Relaxed structures from a DFT study of these cases:
- a Si dangling bond (backed by two Si and one O) with P in place of the Si near the interface of HfO2 on Si(001)
- a Si dangling bond (backed by two Si and one O) near the interface of HfO2 on Si(001)

They can include metastable forms and reference structures, such as a clean host or a free molecule. Learned potentials proposed many of the starting structures, and made any amorphous part.

A periodic cell (H3Hf39O90PSi103, charge -1, net moment 1 μB), relaxed in HSE06:
236
Lattice="10.8885 0 0 0 10.8885 0 -0.3885 -0.5417 31.6355" pbc="T T T"
O 1.438 9.443 0.184
O 6.607 9.702 0.167
O 1.243 4.212 0.332
Si 7.692 8.469 0.449
Si 0.213 10.511 0.412
Si 2.425 3.104 0.601
Si 5.531 10.873 0.6
Si 5.906 5.002 0.73
Si 0.011 5.243 0.656
Si 2.491 8.316 0.733
Si 7.544 3.238 0.828
Si 1.254 1.362 1.725
Si 9.409 9.522 1.754
Si 4.043 4.145 1.942
Si 6.739 6.848 1.914
Si 4.012 9.613 1.93
Si 6.669 1.445 2.025
Si 9.372 4.112 2.004
Si 1.201 6.82 1.963
Si 8.128 0.037 3.206
Si 2.6 0.087 3.222
Si 10.782 2.67 3.205
Si 10.709 8.205 3.246
Si 2.648 5.506 3.273
Si 8.097 5.555 3.341
Si 5.342 8.195 3.261
Si 5.279 2.753 3.368
Si 9.437 1.375 4.622
Si 1.261 4.088 4.563
Si 6.687 4.156 4.638
Si 3.966 6.872 4.645
Si 1.221 9.588 4.568
Si 6.732 9.575 4.575
Si 3.923 1.39 4.677
Si 9.439 6.877 4.698
Si 5.346 0.024 5.957
Si 10.775 0.029 5.984
Si 2.582 2.772 6
Si 8.063 2.765 5.957
Si -0.073 5.465 5.961
Si 5.321 5.502 5.998
Si 2.58 8.232 5.957
Si 8.049 8.239 5.995
Si 1.227 1.404 7.339
Si 6.694 1.405 7.325
Si 9.428 4.126 7.316
Si 1.256 6.843 7.34
Si 6.688 6.872 7.335
Si 3.965 9.566 7.315
Si 3.959 4.132 7.353
Si 9.409 9.578 7.36
Si 2.605 0.045 8.662
Si 8.043 0.051 8.709
Si 5.331 2.762 8.694
Si 10.769 2.77 8.692
Si 2.61 5.492 8.721
Si 8.066 5.505 8.656
Si 5.308 8.205 8.688
Si 10.765 8.2 8.697
Si 3.942 1.393 10.037
Si 6.707 4.161 10.015
Si 1.255 9.572 10.03
Si 6.65 9.573 10.048
Si 9.413 1.422 10.054
Si 1.241 4.115 10.07
Si 3.982 6.844 10.079
Si 9.403 6.842 10.061
Si 5.267 0.029 11.405
Si -0.089 0.063 11.385
Si 2.613 2.749 11.428
Si 8.059 2.818 11.374
Si -0.118 5.481 11.419
Si 5.353 5.471 11.426
Si 2.609 8.222 11.399
Si 7.995 8.191 11.394
Si 6.611 1.493 12.644
Si 1.284 6.834 12.743
Si 9.378 9.596 12.658
Si 1.266 1.387 12.816
Si 4.007 4.084 12.785
Si 9.411 4.134 12.798
Si 6.661 6.845 12.827
Si 3.925 9.557 12.822
Si 7.981 0.146 13.889
Si -0.162 8.21 13.97
Si 2.687 5.473 14.109
Si 2.608 0.041 14.236
Si 5.335 2.715 14.2
Si -0.068 2.798 14.152
Si 8.038 5.467 14.176
Si 5.266 8.191 14.193
Si 9.248 1.484 15.318
Si 6.669 9.734 15.274
Si 9.498 6.83 15.411
Si 1.148 9.487 15.427
Si 1.341 4.151 15.515
Si 6.729 4.06 15.589
Si 3.969 6.775 15.636
Si 4.036 1.326 15.664
Si 8.11 8.387 16.418
Si 10.325 -0.208 16.528
Si 2.009 7.662 16.65
Si 0.357 5.914 16.718
P 8.276 2.917 16.773
Si 2.917 3.002 16.897
Si 5.457 -0.091 17.032
Si 5.197 5.213 17.077
O 9.211 9.523 17.153
O 6.976 7.67 17.292
O 4.045 4.069 17.509
O 4.667 9.587 17.853
O 10.613 0.445 17.998
H 2.175 8.065 18.059
O 6.289 0.681 18.157
O 0.009 5.454 18.223
O 2.342 2.396 18.307
O 5.754 5.765 18.513
Hf 5.95 7.981 19.014
Hf 9.261 10.166 19.255
O 7.736 8.934 19.358
Hf 0.995 1.36 19.453
O 1.612 10.234 19.509
O 3.865 7.789 19.611
Hf 3.591 9.887 19.698
O 8.237 0.887 19.788
O 10.575 2.798 19.781
O 8.546 6.098 19.812
O 4.156 0.995 19.928
O 5.881 2.998 19.887
Hf 10.079 4.803 19.913
Hf 3.865 3.128 20.196
Hf 6.235 0.92 20.266
O 10.123 8.67 20.262
Hf 6.797 4.937 20.399
O 2.435 4.521 20.502
O 5.484 9.702 20.488
O 8.456 3.727 20.588
O 6.503 7.113 20.733
O 10.507 0.323 20.785
O 4.784 5.003 21.034
O 2.048 1.953 21.071
Hf 8.39 7.801 21.149
Hf 3.304 6.553 21.151
Hf 9.156 1.953 21.323
O 0.28 5.199 21.521
Hf 0.795 9.504 21.467
O 1.478 7.566 21.586
O 2.855 10.017 21.637
O 7.661 9.742 21.831
O 7.212 1.8 21.937
O 4.034 2.819 22.223
Hf 1.594 3.741 22.277
O 4.39 7.651 22.299
O 6.864 4.933 22.441
O 9.095 6.277 22.4
O 5.199 0.36 22.619
O -0.275 2.755 22.553
Hf 5.704 9.082 22.645
Hf 3.217 0.827 22.682
O 10.115 8.627 22.793
O 3.018 5.35 22.941
Hf 0.114 6.682 22.981
Hf 5.016 4.444 23.198
O 0.911 -0.398 23.314
O 7.389 7.906 23.273
O 9.089 0.755 23.364
O 1.984 2.153 23.645
Hf 8.587 9.683 23.683
Hf 6.753 1.399 23.869
O 0.822 4.959 24.038
Hf 7.783 5.964 23.988
Hf 0.153 1.404 24.057
O 6.129 3.193 24.263
O 3.215 -0.307 24.446
O 1.59 7.623 24.35
O 6.651 10.291 24.377
O 5.667 5.927 24.497
O 4.941 8.543 24.694
O 9.884 6.584 24.823
Hf 2.591 5.876 24.925
O 3.658 4.114 25.096
O 8.509 4.364 25.167
Hf 1.583 9.512 25.189
O 5.049 1.333 25.483
O 0.186 2.777 25.519
O 7.901 1.418 25.711
Hf 10.45 4.718 25.74
O 8.833 9.533 25.672
O 0.678 0.34 25.789
Hf 4.772 10.248 25.762
O 7.586 6.952 25.859
Hf 5.608 7.219 26.056
Hf 4.265 2.865 26.467
O 1.364 5.52 26.507
O 3.603 6.733 26.481
Hf 9.357 7.696 26.542
Hf 7.699 3.205 26.732
O 0.294 8.644 26.716
O 3.054 9.381 26.674
O 5.842 4.08 26.866
O 6.178 9.171 26.989
Hf 7.949 -0.157 27.23
Hf 0.394 1.754 27.339
O 9.68 3.297 27.316
O 2.396 2.619 27.377
O 9.861 5.911 27.484
O 4.413 0.323 27.878
O 9.766 0.398 27.852
O 7.072 1.675 27.986
Hf 2.204 6.524 28.067
O 5.989 6.708 28.118
O 8.84 8.802 28.199
O 1.376 0.125 28.52
Hf 3.046 9.826 28.598
O 7.754 4.305 28.682
O 3.57 5.218 28.72
Hf -0.143 9.642 28.674
O 4.657 2.901 28.764
Hf 5.773 4.825 28.84
O 1.629 8.345 28.926
Hf 9.949 4.533 28.995
O 6.93 -0.468 29.106
O 0.409 2.889 29.094
Hf 6.4 8.466 29.124
Hf 5.593 1.108 29.234
Hf 2.38 3.548 29.189
O 1.092 5.266 29.165
O 4.469 8.691 29.395
O 7.475 7.46 30.548
O 10.221 10.18 30.529
O 2.712 2.399 30.776
O 5.43 4.821 30.792
O 4.736 0.267 30.889
O 9.76 5.063 30.914
H 7.414 2.305 31.02
H 2.757 7.089 31.222

A periodic cell (H3Hf39O90PSi103, charge -2), relaxed in HSE06:
236
Lattice="10.8885 0 0 0 10.8885 0 -0.3885 -0.5417 31.6355" pbc="T T T"
O 1.456 9.459 0.181
O 6.62 9.724 0.201
O 1.252 4.225 0.331
Si 0.221 10.517 0.403
Si 7.697 8.484 0.454
Si 5.547 0.008 0.621
Si 2.431 3.113 0.605
Si 5.915 5.012 0.731
Si 0.019 5.255 0.653
Si 2.506 8.333 0.738
Si 7.558 3.253 0.836
Si 1.258 1.373 1.724
Si 9.421 9.534 1.756
Si 4.051 4.156 1.944
Si 6.745 6.861 1.915
Si 4.022 9.632 1.938
Si 6.685 1.467 2.042
Si 9.384 4.131 2.011
Si 1.211 6.835 1.961
Si 2.607 0.104 3.228
Si 8.144 0.052 3.213
Si 10.794 2.686 3.209
Si 10.722 8.22 3.25
Si 2.659 5.521 3.274
Si 8.107 5.574 3.345
Si 5.353 8.211 3.266
Si 5.289 2.773 3.379
Si 9.451 1.392 4.63
Si 1.273 4.104 4.568
Si 6.698 4.177 4.645
Si 3.976 6.888 4.649
Si 1.231 9.604 4.574
Si 6.744 9.591 4.581
Si 3.932 1.407 4.684
Si 9.449 6.895 4.703
Si 5.359 0.042 5.963
Si 10.789 0.046 5.993
Si 2.594 2.789 6.009
Si 8.077 2.785 5.959
Si -0.062 5.481 5.967
Si 5.332 5.522 6.007
Si 2.592 8.249 5.962
Si 8.061 8.256 6.004
Si 6.709 1.428 7.326
Si 9.44 4.144 7.325
Si 1.267 6.86 7.345
Si 6.699 6.89 7.347
Si 3.977 9.584 7.321
Si 1.24 1.422 7.351
Si 3.971 4.15 7.362
Si 9.42 9.597 7.37
Si 2.62 0.062 8.674
Si 8.056 0.077 8.714
Si 5.35 2.782 8.7
Si 10.78 2.788 8.703
Si 2.619 5.511 8.728
Si 8.079 5.524 8.669
Si 5.32 8.226 8.697
Si 10.778 8.216 8.704
Si 3.965 1.413 10.042
Si 6.722 4.177 10.03
Si 1.265 9.589 10.039
Si 9.424 1.444 10.068
Si 1.252 4.135 10.08
Si 3.993 6.862 10.087
Si 9.415 6.864 10.074
Si 6.661 9.603 10.05
Si -0.072 0.084 11.397
Si 5.286 0.054 11.421
Si 2.638 2.77 11.427
Si 8.072 2.836 11.397
Si -0.115 5.492 11.434
Si 5.366 5.494 11.435
Si 2.618 8.237 11.409
Si 8.007 8.228 11.395
Si 6.628 1.51 12.675
Si 9.383 9.63 12.674
Si 1.291 1.417 12.812
Si 4.031 4.095 12.796
Si 9.422 4.151 12.828
Si 1.292 6.845 12.752
Si 6.682 6.878 12.82
Si 3.935 9.577 12.828
Si 8.021 0.195 13.937
Si -0.161 8.224 13.97
Si 2.699 5.479 14.116
Si 2.618 0.062 14.238
Si -0.06 2.785 14.165
Si 5.367 2.752 14.233
Si 8.013 5.48 14.184
Si 5.277 8.209 14.192
Si 6.675 9.758 15.276
Si 9.23 1.586 15.388
Si 9.495 6.833 15.401
Si 1.141 9.513 15.422
Si 1.346 4.152 15.516
Si 6.804 4.049 15.635
Si 3.982 6.783 15.637
Si 4.058 1.337 15.672
Si 8.108 8.393 16.404
Si 10.299 -0.173 16.506
Si 2.012 7.679 16.63
Si 0.363 5.926 16.702
P 8.286 2.951 16.84
Si 2.93 3.009 16.901
Si 5.448 -0.111 17.051
Si 5.224 5.198 17.066
O 9.197 9.538 17.147
O 6.979 7.676 17.29
O 4.055 4.071 17.537
O 4.637 9.548 17.844
O 10.613 0.435 18
H 2.169 8.08 18.041
O 6.228 0.597 18.249
O 0.051 5.498 18.229
O 2.368 2.392 18.323
O 5.765 5.762 18.516
Hf 5.944 7.962 19.001
Hf 9.245 10.163 19.234
Hf 0.988 1.342 19.434
O 7.727 8.918 19.366
O 1.606 10.22 19.505
O 3.849 7.763 19.61
Hf 3.579 9.856 19.685
O 8.22 0.859 19.819
O 10.577 2.786 19.779
O 8.545 6.093 19.808
O 5.863 2.973 19.906
Hf 10.074 4.788 19.863
O 4.124 0.97 20
Hf 3.85 3.116 20.158
O 10.115 8.666 20.237
Hf 6.214 0.891 20.307
Hf 6.788 4.923 20.377
O 2.422 4.513 20.495
O 5.456 9.662 20.499
O 8.448 3.72 20.567
O 6.497 7.102 20.736
O 10.507 0.315 20.782
O 4.772 4.994 21.017
O 2.026 1.948 21.062
Hf 3.285 6.528 21.133
Hf 8.389 7.787 21.13
Hf 9.151 1.956 21.306
O 0.252 5.17 21.5
Hf 0.775 9.487 21.451
O 1.453 7.542 21.575
O 2.829 9.993 21.637
O 7.632 9.729 21.836
O 7.22 1.818 21.955
O 4.018 2.815 22.205
Hf 1.578 3.718 22.257
O 4.37 7.617 22.297
O 6.848 4.913 22.431
O 9.073 6.251 22.399
O 5.217 0.356 22.59
Hf 3.232 0.825 22.625
O 10.603 2.735 22.56
Hf 5.689 9.045 22.628
O 10.075 8.592 22.757
O 3.002 5.327 22.931
Hf 0.093 6.654 22.958
Hf 5.002 4.425 23.175
O 7.369 7.886 23.278
O 0.857 10.434 23.329
O 9.076 0.732 23.373
O 1.979 2.109 23.622
Hf 8.572 9.663 23.67
Hf 6.755 1.389 23.866
Hf 0.147 1.376 24.046
O 0.807 4.94 24.025
Hf 7.764 5.944 23.974
O 6.104 3.175 24.261
O 1.573 7.602 24.338
O 3.215 -0.33 24.406
O 6.63 10.282 24.38
O 5.649 5.904 24.491
O 4.931 8.515 24.683
O 9.873 6.566 24.815
Hf 2.575 5.859 24.906
O 3.636 4.095 25.088
O 8.496 4.345 25.161
Hf 1.581 9.498 25.159
O 5.037 1.317 25.481
O 0.176 2.757 25.508
O 7.894 1.408 25.713
Hf 10.439 4.699 25.726
O 8.817 9.515 25.664
Hf 4.766 10.231 25.732
O 0.693 0.328 25.79
O 7.574 6.928 25.859
Hf 5.595 7.197 26.044
Hf 4.257 2.853 26.451
O 1.351 5.497 26.494
O 3.589 6.712 26.471
Hf 9.347 7.678 26.527
Hf 7.691 3.196 26.731
O 0.283 8.63 26.705
O 3.053 9.363 26.652
O 5.833 4.069 26.862
O 6.166 9.156 26.98
Hf 7.94 -0.169 27.216
Hf 0.39 1.739 27.326
O 9.674 3.283 27.311
O 2.39 2.605 27.372
O 9.854 5.896 27.478
O 9.76 0.381 27.839
O 4.4 0.313 27.875
O 7.066 1.667 27.985
Hf 2.19 6.504 28.049
O 5.97 6.695 28.116
O 8.832 8.784 28.191
O 1.372 0.106 28.513
Hf 3.037 9.808 28.57
O 7.747 4.296 28.678
O 3.559 5.206 28.716
Hf -0.152 9.624 28.657
O 4.649 2.892 28.764
Hf 5.761 4.812 28.836
O 1.624 8.322 28.91
Hf 9.945 4.519 28.988
O 6.926 -0.478 29.093
O 0.403 2.872 29.09
Hf 6.394 8.458 29.105
Hf 5.584 1.095 29.225
Hf 2.374 3.532 29.182
O 1.084 5.248 29.156
O 4.471 8.707 29.402
O 10.224 10.166 30.518
O 7.464 7.478 30.55
O 2.71 2.397 30.777
O 5.433 4.823 30.791
O 4.765 0.293 30.91
O 9.764 5.062 30.908
H 7.436 2.316 31.033
H 2.776 7.105 31.228
